Relaxed structures from a DFT study of the gas-phase reaction HfCpCl3 + cyclo[OSiH2OSiH2OSiH2] → Hf(OSiH2OSiH2OSiH2(cyclo[CHCHCHCHCH]))Cl3; second reactant: a molecular model of a siloxane ring of three Si, surface modeled: silica

They can include metastable forms and fragments. Learned potentials proposed many of the starting structures.

A free molecule (5 C, 3 Cl, 11 H, 1 Hf, 3 O and 3 Si atoms, singlet), relaxed in ωB97X-D3(BJ):
26
pbc="F F F"
Hf 2.269 -1.058 -1.858
Cl 1.073 -2.997 -2.493
Cl 4.315 -1.591 -2.869
Cl 3.077 -0.724 0.343
O 1.891 0.586 -2.806
Si 1.157 2.045 -2.808
H 1.91 3.018 -1.988
H 0.966 2.521 -4.194
O -0.318 1.789 -2.103
Si -0.908 0.295 -1.834
H -1.018 -0.47 -3.092
H -2.181 0.389 -1.102
O 0.193 -0.538 -0.865
Si -0.235 -1.271 0.611
H -1.666 -1.615 0.498
H 0.611 -2.474 0.721
C -0.001 -0.059 2.026
H 1.067 0.18 2.121
C -0.666 -0.789 3.143
H -0.234 -1.645 3.664
C -1.901 -0.248 3.341
H -2.649 -0.603 4.053
C -2.074 0.889 2.449
H -2.97 1.51 2.394
C -0.947 1.045 1.7
H -0.759 1.815 0.949
